Relaxed structures from a DFT study of Ta(NtBu)(NEt2)3 adsorbed on amorphous Si3N4 with 4.3 NH2 and 4.3 NH per nm²

They can include metastable forms and reference structures, such as a clean host or a free molecule. Learned potentials proposed many of the starting structures, and made any amorphous part.

A slab (C16H95N96Si62Ta), relaxed in r2SCAN+rVV10 with the first 78 atoms held:
270
Lattice="14.8504 0 0 -0.2059 15.6823 0 0 0 33" pbc="T T F"
H 13.02 4.703 5
H 5.492 12.544 5
H 11.577 2.737 5.169
H 2.224 5.796 5.18
H 4.048 10.578 5.169
H 9.546 13.637 5.18
H 4.895 0.087 5.398
H 6.408 2.757 5.417
H 12.217 7.928 5.398
H 13.73 10.598 5.417
H 0.223 4.558 5.589
H 7.545 12.399 5.589
H 4.157 3.87 5.727
H 11.479 11.711 5.727
H 0.017 7.137 5.786
H 7.34 14.978 5.786
Si 12.192 3.86 5.898
Si 4.664 11.701 5.898
H 9.923 7.277 6.009
H 2.395 15.118 6.009
H 13.265 0.943 6.179
H 5.737 8.784 6.179
N 12.342 7.451 6.282
N 4.814 15.292 6.282
H 1.965 1.413 6.474
N 8.97 2.868 6.483
N 0.587 4.529 6.536
Si 2.178 5.07 6.478
H 9.287 9.254 6.474
N 1.441 10.709 6.483
N 7.909 12.37 6.536
Si 9.501 12.911 6.478
N 3.631 4.099 6.553
H 8.647 6.42 6.608
H 5.314 6.986 6.606
N 10.953 11.94 6.553
H 1.118 14.262 6.608
H 12.636 14.827 6.606
Si 7.124 2.7 6.714
N 10.98 4.927 6.706
Si 14.446 10.541 6.714
N 3.452 12.768 6.706
N 5.484 6.014 6.828
N 12.807 13.855 6.828
Si 10.975 6.671 6.867
Si 13.918 7.426 6.882
Si 3.447 14.512 6.867
Si 6.389 15.267 6.882
N 8.33 5.551 7.019
N 0.802 13.392 7.019
N 13.073 3.293 7.276
N 5.545 11.134 7.276
N 2.119 1.667 7.433
Si 9.514 4.366 7.401
N 9.441 9.508 7.433
Si 1.986 12.207 7.401
N 6.909 1.189 7.522
Si 13.011 1.568 7.501
N 14.232 9.03 7.522
Si 5.483 9.409 7.501
Si 4.238 5.205 7.707
Si 11.56 13.046 7.707
Si 14.318 4.451 7.774
Si 6.811 5.541 7.783
N 2.79 6.118 7.84
Si 6.79 12.292 7.774
Si 14.133 13.382 7.783
N 10.112 13.959 7.84
Si 9.845 1.893 7.914
N 6.641 3.792 7.904
Si 2.317 9.735 7.914
N 13.963 11.633 7.904
N 11.346 1.037 7.985
N 3.818 8.878 7.985
N 14.023 6.166 8.137
N 6.495 14.007 8.137
N 10.729 7.092 8.543
N 3.201 14.934 8.543
Si 3.14 1.027 8.627
N 14.389 1.177 8.558
Si 0.965 2.199 8.615
Si 10.462 8.868 8.63
N 6.86 9.01 8.561
Si 8.285 10.035 8.617
N 9.855 3.392 8.786
Si 2.9 7.546 8.838
N 2.33 11.232 8.789
Si 10.223 15.386 8.836
N 9.027 0.71 8.89
N 1.499 8.551 8.89
N 4.626 1.683 8.996
Si 5.543 3.096 9.038
N 0.448 3.795 9
N 11.947 9.525 8.997
Si 12.865 10.937 9.042
N 7.769 11.633 9
Si 7.382 1.084 9.215
Si 14.704 8.93 9.221
N 4.678 4.534 9.343
N 6.421 6.386 9.315
N 12.001 12.379 9.341
N 13.737 14.241 9.304
N 2.153 1.872 9.806
Si 13.798 6.343 9.823
N 9.471 9.71 9.809
Si 6.274 14.184 9.823
Si 14.514 0.04 9.889
Si 6.986 7.874 9.897
N 6.788 2.481 10.096
Si 11.023 6.261 10.104
N 14.105 10.325 10.107
Si 3.499 14.101 10.101
N 6.361 0.111 10.255
N 12.511 5.325 10.282
N 13.68 7.952 10.253
N 4.985 13.167 10.275
Si 10.181 3.414 10.444
Si 5.724 5.367 10.509
N 3.516 7.37 10.458
Si 2.65 11.254 10.452
Si 13.047 13.221 10.497
N 10.834 15.209 10.456
Si 4.931 1.016 10.613
Si 0.705 4.344 10.624
N 0.395 5.98 10.597
N 8.427 7.309 10.616
Si 12.253 8.858 10.617
Si 8.028 12.181 10.624
N 7.721 13.818 10.595
N 0.903 15.161 10.601
N 11.709 2.65 10.799
N 9.956 5.092 10.762
N 4.179 10.505 10.833
N 2.431 12.936 10.761
N 11.073 7.675 11.137
N 3.55 15.516 11.138
N 2.309 4.333 11.239
N 9.632 12.169 11.246
N 13.69 0.749 11.261
Si 11.937 0.944 11.262
Si 2.694 2.669 11.259
N 6.159 8.589 11.265
Si 4.406 8.788 11.274
Si 10.015 10.502 11.268
N 14.492 12.614 11.347
Si 12.73 3.963 11.386
N 7.167 4.75 11.373
Si 8.519 5.784 11.425
Si 5.207 11.823 11.401
Si 0.995 13.636 11.41
N 9.087 2.655 11.519
Si 7.448 3.068 11.541
Si 3.109 5.924 11.543
H 0.513 6.473 11.475
N 1.546 10.481 11.511
Si 10.431 13.762 11.543
H 7.842 14.306 11.475
N 4.341 2.338 11.583
N 14.398 3.47 11.588
N 11.657 10.167 11.593
Si -0.084 10.932 11.552
N 6.871 11.308 11.588
Si 2.145 0.127 11.827
Si 9.465 7.957 11.844
N 4.759 5.66 11.894
N 12.086 13.514 11.885
Si 14.696 1.881 12.225
H 9.498 2.045 12.218
Si 7.163 9.721 12.226
N 1.621 1.709 12.312
N 8.939 9.543 12.32
H 1.971 9.944 12.261
H 4.803 2.608 12.445
H 12.164 10.493 12.411
H 5.093 5.196 12.726
H 12.441 13.071 12.719
N 11.327 0.933 12.894
N 2.183 6.455 12.876
N 8.988 6.639 12.879
N 3.793 8.772 12.902
N 9.497 14.298 12.871
N 1.469 14.493 12.866
N 6.747 2.5 13.029
N 12.252 4.464 12.969
N 4.774 12.407 12.966
H 11.277 4.704 13.083
N 14.049 10.497 13.056
H 3.847 12.793 13.074
H 6.828 1.509 13.225
H 2.099 7.42 13.153
H 9.479 15.253 13.191
H 1.546 5.829 13.34
H 11.578 0.1 13.416
H 11.723 1.718 13.402
H 3.988 7.918 13.414
H 4.227 9.53 13.42
H 8.909 13.659 13.378
H 14.161 9.593 13.495
H 9.551 6.271 13.631
H 2.056 14.113 13.594
H 12.561 3.853 13.715
H 14.343 7.561 13.705
N 14.059 1.795 13.836
H 7.055 3.013 13.846
H 11.882 8.166 13.838
N 6.513 9.649 13.833
H 14.083 11.203 13.782
H 5.022 11.818 13.75
H 13.882 0.845 14.14
H 11.509 11.974 14.104
H 6.377 8.698 14.159
H 13.99 5.938 14.275
H 11.562 6.521 14.38
H 14.683 2.22 14.512
H 7.103 10.12 14.51
C 14.23 6.951 14.607
H 9.24 11.303 14.637
C 11.797 7.529 14.723
H 11.468 10.325 14.693
H 2.019 10.843 14.705
H 11.616 14.095 14.795
H 13.38 13.944 14.861
C 11.345 11.363 15.004
H 0.328 6.952 15.15
H 1.323 9.306 15.18
H 10.985 7.907 15.349
H 0.783 13.368 15.273
C 13.115 7.507 15.502
C 9.906 11.588 15.456
H 2.485 12.928 15.482
C 12.479 14.094 15.465
C 1.77 10.219 15.576
H 3.716 9.296 15.705
H 9.709 12.633 15.703
N 13.451 8.842 15.906
H 12.538 15.078 15.937
N 12.369 11.645 16.007
C 1.571 13.209 16.011
C 3.045 9.878 16.339
H 9.663 10.977 16.328
H 12.732 5.584 16.447
N 0.757 10.868 16.402
C 12.339 13.008 16.53
H 1.763 14.156 16.519
C 12.966 6.612 16.739
H 3.589 10.771 16.654
Ta 13.724 10.374 16.769
C 1.168 12.133 17.008
H 11.413 13.183 17.098
H 2.812 9.288 17.229
H 13.892 6.611 17.317
H 13.149 13.116 17.262
H 12.163 6.985 17.378
H 11.132 9.342 17.616
H 0.333 12.507 17.619
H 1.986 11.963 17.722
H 10.863 10.855 18.488
C 11.061 9.79 18.613
H 0.733 8.321 18.845
N 13.504 10.155 18.766
H 10.209 9.333 19.121
H 0.597 10.779 19.223
C 12.335 9.566 19.406
H 12.472 8.485 19.563
C 14.68 10.118 19.633
C 0.435 8.727 19.814
H 14.577 8.034 20.268
H 12.22 10.01 20.407
H 1.317 8.771 20.457
H 14.409 10.531 20.616

A slab (C16H95N96Si62Ta), relaxed in r2SCAN+rVV10 with the first 78 atoms held:
270
Lattice="14.8504 0 0 -0.2059 15.6823 0 0 0 33" pbc="T T F"
H 13.02 4.703 5
H 5.492 12.544 5
H 11.577 2.737 5.169
H 2.224 5.796 5.18
H 4.048 10.578 5.169
H 9.546 13.637 5.18
H 4.895 0.087 5.398
H 6.408 2.757 5.417
H 12.217 7.928 5.398
H 13.73 10.598 5.417
H 0.223 4.558 5.589
H 7.545 12.399 5.589
H 4.157 3.87 5.727
H 11.479 11.711 5.727
H 0.017 7.137 5.786
H 7.34 14.978 5.786
Si 12.192 3.86 5.898
Si 4.664 11.701 5.898
H 9.923 7.277 6.009
H 2.395 15.118 6.009
H 13.265 0.943 6.179
H 5.737 8.784 6.179
N 12.342 7.451 6.282
N 4.814 15.292 6.282
H 1.965 1.413 6.474
N 8.97 2.868 6.483
N 0.587 4.529 6.536
Si 2.178 5.07 6.478
H 9.287 9.254 6.474
N 1.441 10.709 6.483
N 7.909 12.37 6.536
Si 9.501 12.911 6.478
N 3.631 4.099 6.553
H 8.647 6.42 6.608
H 5.314 6.986 6.606
N 10.953 11.94 6.553
H 1.118 14.262 6.608
H 12.636 14.827 6.606
Si 7.124 2.7 6.714
N 10.98 4.927 6.706
Si 14.446 10.541 6.714
N 3.452 12.768 6.706
N 5.484 6.014 6.828
N 12.807 13.855 6.828
Si 10.975 6.671 6.867
Si 13.918 7.426 6.882
Si 3.447 14.512 6.867
Si 6.389 15.267 6.882
N 8.33 5.551 7.019
N 0.802 13.392 7.019
N 13.073 3.293 7.276
N 5.545 11.134 7.276
N 2.119 1.667 7.433
Si 9.514 4.366 7.401
N 9.441 9.508 7.433
Si 1.986 12.207 7.401
N 6.909 1.189 7.522
Si 13.011 1.568 7.501
N 14.232 9.03 7.522
Si 5.483 9.409 7.501
Si 4.238 5.205 7.707
Si 11.56 13.046 7.707
Si 14.318 4.451 7.774
Si 6.811 5.541 7.783
N 2.79 6.118 7.84
Si 6.79 12.292 7.774
Si 14.133 13.382 7.783
N 10.112 13.959 7.84
Si 9.845 1.893 7.914
N 6.641 3.792 7.904
Si 2.317 9.735 7.914
N 13.963 11.633 7.904
N 11.346 1.037 7.985
N 3.818 8.878 7.985
N 14.023 6.166 8.137
N 6.495 14.007 8.137
N 10.729 7.092 8.543
N 3.201 14.934 8.543
Si 3.139 1.026 8.627
N 14.388 1.168 8.559
Si 0.962 2.194 8.616
Si 10.46 8.868 8.627
N 6.859 9.007 8.559
Si 8.283 10.033 8.615
N 9.862 3.391 8.787
Si 2.902 7.546 8.837
N 2.331 11.232 8.789
Si 10.227 15.387 8.835
N 9.029 0.709 8.892
N 1.5 8.552 8.894
N 4.623 1.685 8.998
Si 5.544 3.095 9.039
N 0.445 3.791 8.999
N 11.945 9.525 8.993
Si 12.864 10.938 9.039
N 7.769 11.629 8.996
Si 7.382 1.082 9.216
Si 14.703 8.928 9.217
N 4.679 4.534 9.343
N 6.424 6.384 9.316
N 11.999 12.377 9.344
N 13.74 14.227 9.318
N 2.149 1.866 9.807
Si 13.799 6.345 9.822
N 9.469 9.706 9.808
Si 6.268 14.183 9.823
Si 14.515 0.032 9.896
Si 6.986 7.873 9.897
N 6.792 2.482 10.093
Si 11.025 6.261 10.101
N 14.103 10.323 10.098
Si 3.494 14.1 10.1
N 6.357 0.111 10.252
N 12.511 5.326 10.274
N 13.679 7.953 10.254
N 4.978 13.165 10.27
Si 10.186 3.416 10.448
Si 5.726 5.366 10.509
N 3.521 7.367 10.454
Si 2.652 11.259 10.454
Si 13.041 13.211 10.515
N 10.852 15.213 10.452
Si 4.928 1.013 10.614
Si 0.706 4.343 10.621
N 0.395 5.979 10.594
N 8.427 7.308 10.617
Si 12.25 8.862 10.612
Si 8.022 12.182 10.62
N 7.712 13.814 10.586
N 0.897 15.151 10.617
N 11.713 2.663 10.831
N 9.959 5.094 10.76
N 4.179 10.502 10.83
N 2.423 12.938 10.759
N 11.078 7.674 11.141
N 3.548 15.514 11.139
N 2.311 4.33 11.235
N 9.626 12.172 11.244
N 13.694 0.752 11.264
Si 11.945 0.949 11.271
Si 2.694 2.665 11.259
N 6.162 8.587 11.265
Si 4.411 8.787 11.271
Si 10.008 10.506 11.261
Si 12.738 3.982 11.399
N 7.168 4.75 11.375
Si 8.521 5.781 11.422
Si 5.206 11.822 11.398
N 14.484 12.594 11.377
Si 0.989 13.624 11.427
N 9.089 2.654 11.517
Si 7.449 3.066 11.54
Si 3.111 5.921 11.538
H 0.526 6.474 11.468
N 1.553 10.511 11.531
Si 10.421 13.77 11.53
H 7.872 14.3 11.464
N 4.343 2.338 11.582
N 14.402 3.471 11.591
N 11.653 10.178 11.583
Si -0.092 10.905 11.553
N 6.869 11.304 11.581
Si 2.146 0.119 11.835
Si 9.467 7.958 11.839
N 4.761 5.66 11.895
N 12.069 13.499 11.906
Si 14.7 1.883 12.227
H 9.497 2.054 12.225
Si 7.164 9.723 12.227
H 1.958 9.887 12.221
N 1.624 1.705 12.315
N 8.939 9.541 12.317
H 12.136 10.484 12.423
H 4.798 2.595 12.451
H 5.091 5.185 12.723
H 12.389 12.971 12.708
N 9.41 14.375 12.771
N 11.35 0.926 12.91
N 2.171 6.454 12.86
N 9.003 6.634 12.877
N 3.797 8.759 12.897
N 1.476 14.486 12.877
N 6.751 2.492 13.027
N 12.299 4.561 12.967
N 14.031 10.296 12.995
N 4.777 12.408 12.96
H 11.345 4.876 13.084
H 13.932 9.293 13.09
H 3.856 12.805 13.076
H 9.543 15.309 13.129
H 6.846 1.501 13.218
H 2.136 7.411 13.171
H 1.553 5.823 13.338
H 11.62 0.095 13.426
H 11.741 1.716 13.415
H 4.029 7.919 13.415
H 4.183 9.542 13.417
H 9.01 13.73 13.433
H 9.585 6.247 13.606
H 2.057 14.107 13.611
H 12.584 3.975 13.742
H 5.037 11.831 13.749
N 14.064 1.804 13.839
H 7.057 3.004 13.844
N 6.521 9.662 13.836
H 13.634 6.889 13.902
H 14.342 10.659 13.89
H 13.89 0.856 14.152
H 11.608 7.664 14.225
H 6.377 8.718 14.176
H 9.955 11.822 14.262
H 11.115 9.339 14.416
H 14.686 2.236 14.512
H 0.111 7.942 14.458
H 7.119 10.14 14.5
H 0.691 12.335 14.468
H 1.655 9.628 14.68
C 14.272 7.147 14.751
H 11.528 13.781 14.767
H 2.515 11.139 14.949
H 0.011 6.258 14.991
C 11.388 8.44 14.972
H 13.974 12.846 15.058
H 9.319 7.85 15.238
C 9.563 11.912 15.278
H 8.681 12.561 15.265
C 2.125 10.248 15.446
C 0.107 12.502 15.386
H 9.253 10.916 15.599
H 0.827 14.514 15.6
C 10.212 8.016 15.845
N 12.588 8.722 15.761
C 11.111 13.84 15.774
H 10.286 14.557 15.763
H 2.978 9.699 15.852
C 13.461 7.571 15.97
N -0.091 11.243 16.102
N 11.749 11.552 16.227
C 10.635 12.455 16.232
C 0.784 13.601 16.196
H 12.863 6.719 16.327
H 10.431 7.099 16.4
H 1.807 13.337 16.474
H 11.886 14.209 16.45
H 9.996 8.804 16.57
C 1.141 10.597 16.556
Ta 13.031 10.409 16.698
H 14.158 7.8 16.79
H 0.866 9.676 17.088
H 0.229 13.809 17.112
H 1.648 11.222 17.307
C 10.051 12.555 17.648
H 9.178 13.212 17.668
H 9.753 11.564 17.998
H 10.799 12.948 18.339
H 12.673 8.005 18.443
H 13.275 12.774 18.38
N 13.015 10.051 18.685
H 10.456 9.053 18.975
H -0.039 12.125 18.962
C 12.585 8.763 19.224
C 13.78 12.338 19.247
C 13.071 11.081 19.714
C 11.154 8.743 19.755
H 13.273 8.465 20.03
H 13.786 13.09 20.039
H 10.884 7.735 20.077
H 12.061 11.349 20.056
H 11.027 9.408 20.61
H 13.595 10.673 20.593

A slab (C16H95N96Si62Ta), relaxed in r2SCAN+rVV10 with the first 78 atoms held:
270
Lattice="14.8504 0 0 -0.2059 15.6823 0 0 0 33" pbc="T T F"
H 13.02 4.703 5
H 5.492 12.544 5
H 11.577 2.737 5.169
H 2.224 5.796 5.18
H 4.048 10.578 5.169
H 9.546 13.637 5.18
H 4.895 0.087 5.398
H 6.408 2.757 5.417
H 12.217 7.928 5.398
H 13.73 10.598 5.417
H 0.223 4.558 5.589
H 7.545 12.399 5.589
H 4.157 3.87 5.727
H 11.479 11.711 5.727
H 0.017 7.137 5.786
H 7.34 14.978 5.786
Si 12.192 3.86 5.898
Si 4.664 11.701 5.898
H 9.923 7.277 6.009
H 2.395 15.118 6.009
H 13.265 0.943 6.179
H 5.737 8.784 6.179
N 12.342 7.451 6.282
N 4.814 15.292 6.282
H 1.965 1.413 6.474
N 8.97 2.868 6.483
N 0.587 4.529 6.536
Si 2.178 5.07 6.478
H 9.287 9.254 6.474
N 1.441 10.709 6.483
N 7.909 12.37 6.536
Si 9.501 12.911 6.478
N 3.631 4.099 6.553
H 8.647 6.42 6.608
H 5.314 6.986 6.606
N 10.953 11.94 6.553
H 1.118 14.262 6.608
H 12.636 14.827 6.606
Si 7.124 2.7 6.714
N 10.98 4.927 6.706
Si 14.446 10.541 6.714
N 3.452 12.768 6.706
N 5.484 6.014 6.828
N 12.807 13.855 6.828
Si 10.975 6.671 6.867
Si 13.918 7.426 6.882
Si 3.447 14.512 6.867
Si 6.389 15.267 6.882
N 8.33 5.551 7.019
N 0.802 13.392 7.019
N 13.073 3.293 7.276
N 5.545 11.134 7.276
N 2.119 1.667 7.433
Si 9.514 4.366 7.401
N 9.441 9.508 7.433
Si 1.986 12.207 7.401
N 6.909 1.189 7.522
Si 13.011 1.568 7.501
N 14.232 9.03 7.522
Si 5.483 9.409 7.501
Si 4.238 5.205 7.707
Si 11.56 13.046 7.707
Si 14.318 4.451 7.774
Si 6.811 5.541 7.783
N 2.79 6.118 7.84
Si 6.79 12.292 7.774
Si 14.133 13.382 7.783
N 10.112 13.959 7.84
Si 9.845 1.893 7.914
N 6.641 3.792 7.904
Si 2.317 9.735 7.914
N 13.963 11.633 7.904
N 11.346 1.037 7.985
N 3.818 8.878 7.985
N 14.023 6.166 8.137
N 6.495 14.007 8.137
N 10.729 7.092 8.543
N 3.201 14.934 8.543
Si 3.139 1.026 8.627
N 14.388 1.167 8.559
Si 0.962 2.193 8.615
Si 10.461 8.867 8.628
N 6.86 9.01 8.56
Si 8.285 10.035 8.616
N 9.859 3.391 8.788
Si 2.902 7.545 8.838
N 2.333 11.233 8.788
Si 10.223 15.386 8.837
N 9.027 0.711 8.894
N 1.501 8.551 8.892
N 4.623 1.684 8.992
Si 5.54 3.097 9.038
N 0.447 3.79 8.997
N 11.946 9.525 8.997
Si 12.864 10.937 9.039
N 7.77 11.632 8.997
Si 7.38 1.087 9.218
Si 14.705 8.925 9.216
N 4.678 4.537 9.345
N 6.419 6.389 9.315
N 12 12.375 9.343
N 13.743 14.225 9.315
N 2.147 1.865 9.807
Si 13.8 6.343 9.823
N 9.471 9.707 9.808
Si 6.271 14.184 9.823
Si 14.516 0.03 9.894
Si 6.987 7.874 9.896
N 6.774 2.48 10.105
Si 11.026 6.259 10.1
N 14.11 10.323 10.095
Si 3.495 14.103 10.101
N 6.357 0.111 10.253
N 12.51 5.324 10.271
N 13.682 7.952 10.254
N 4.98 13.167 10.27
Si 2.658 11.259 10.45
Si 10.182 3.417 10.451
Si 5.724 5.372 10.512
N 3.521 7.366 10.457
Si 13.044 13.209 10.51
N 10.842 15.207 10.453
Si 4.931 1.021 10.613
Si 0.703 4.339 10.62
N 0.395 5.974 10.59
N 8.427 7.312 10.619
Si 12.252 8.856 10.613
Si 8.028 12.183 10.62
N 7.716 13.817 10.592
N 0.9 15.147 10.614
N 11.709 2.661 10.827
N 9.957 5.096 10.759
N 4.185 10.505 10.829
N 2.428 12.936 10.761
N 11.079 7.673 11.139
N 3.548 15.517 11.139
N 2.306 4.328 11.242
N 9.632 12.169 11.236
N 13.69 0.745 11.261
Si 11.939 0.945 11.266
Si 2.688 2.662 11.261
N 6.162 8.588 11.264
Si 4.411 8.79 11.269
Si 10.015 10.505 11.261
Si 12.735 3.98 11.399
N 7.17 4.759 11.368
Si 8.524 5.785 11.424
Si 5.21 11.825 11.398
N 14.487 12.592 11.375
Si 0.991 13.623 11.425
N 9.082 2.666 11.525
Si 3.105 5.919 11.54
H 0.532 6.462 11.469
N 1.559 10.495 11.516
Si -0.08 10.908 11.54
Si 10.428 13.762 11.539
H 7.852 14.306 11.47
N 4.328 2.328 11.592
Si 7.44 3.074 11.551
N 14.399 3.463 11.582
N 11.663 10.178 11.584
N 6.873 11.308 11.583
Si 2.144 0.115 11.838
Si 9.471 7.96 11.838
N 4.755 5.654 11.903
N 12.079 13.502 11.897
Si 14.69 1.879 12.222
H 9.481 2.028 12.205
Si 7.168 9.723 12.222
H 1.971 9.898 12.225
N 1.614 1.697 12.311
N 8.944 9.544 12.317
H 4.841 2.7 12.386
H 12.122 10.442 12.448
H 5.088 5.168 12.726
H 12.409 13.02 12.721
N 2.134 6.471 12.835
N 9.469 14.307 12.841
N 11.327 0.919 12.891
N 9.012 6.639 12.878
N 3.799 8.763 12.898
N 1.466 14.481 12.878
N 6.712 2.51 13.01
N 12.308 4.56 12.964
N 14.071 10.338 13.028
N 4.779 12.414 12.96
H 6.611 1.509 13.124
H 11.374 4.924 13.087
H 3.849 12.795 13.069
H 2.164 7.415 13.186
H 14.154 9.346 13.22
H 9.488 15.253 13.185
H 11.577 0.085 13.412
H 11.698 1.711 13.406
H 1.603 5.82 13.39
H 4.043 7.915 13.399
H 4.211 9.531 13.419
H 8.92 13.665 13.386
H 9.598 6.25 13.603
H 2.026 14.108 13.63
H 12.573 3.973 13.743
H 5.034 11.834 13.748
N 14.049 1.811 13.832
N 6.522 9.646 13.831
H 14.383 10.847 13.845
H 7.04 2.886 13.897
H 6.395 8.691 14.149
H 13.898 0.865 14.162
H 4.27 1.42 14.227
H 9.505 3.23 14.349
H 8.479 0.917 14.403
H 14.65 2.277 14.502
H 2.274 2.606 14.508
H 7.124 10.107 14.504
H 6.383 6.412 14.573
H 3.123 4.124 14.806
H 7.624 5.281 15.046
H 3.791 6.263 15.014
H 3.872 14.747 15.003
H 5.678 0.853 15.114
C 4.627 1.124 15.224
C 2.505 3.351 15.273
H 9.817 0.319 15.4
C 8.831 0.79 15.429
H 10.855 2.689 15.36
C 9.838 3.091 15.381
C 6.916 6.005 15.446
H 8.363 7.598 15.451
H 4.696 7.719 15.46
H 2.763 0.059 15.634
H 1.566 3.813 15.594
C 3.636 15.578 15.674
H 9.863 4.066 15.875
C 4.109 6.887 15.852
H 8.141 0.123 15.952
C 8.895 2.146 16.139
N 4.578 2.253 16.148
N 7.58 2.727 16.183
C 7.673 7.123 16.152
N 5.993 5.281 16.317
H 3.217 7.312 16.317
C 3.238 2.738 16.461
H 7.003 7.895 16.537
H 3.907 15.283 16.69
H 2.632 1.929 16.894
Ta 6.059 3.376 16.871
C 4.908 6.089 16.873
H 8.243 6.724 16.995
H 3.324 3.483 17.264
H 4.229 5.422 17.421
H 10.432 1.516 17.548
C 9.425 1.941 17.564
H 5.303 6.784 17.629
H 6.332 0.673 18.065
H 8.77 1.263 18.116
H 9.456 2.893 18.097
H 4.704 0.912 18.702
N 6.079 3.305 18.888
C 5.756 0.843 18.981
H 8.394 4.887 18.96
H 5.981 5.382 19.136
H 5.686 15.655 19.626
C 6.211 2.101 19.697
C 6.384 4.511 19.658
C 7.871 4.746 19.909
H 7.253 1.967 20.026
H 8.334 3.906 20.429
H 8.021 5.641 20.518
H 5.615 2.224 20.615
H 5.853 4.457 20.62
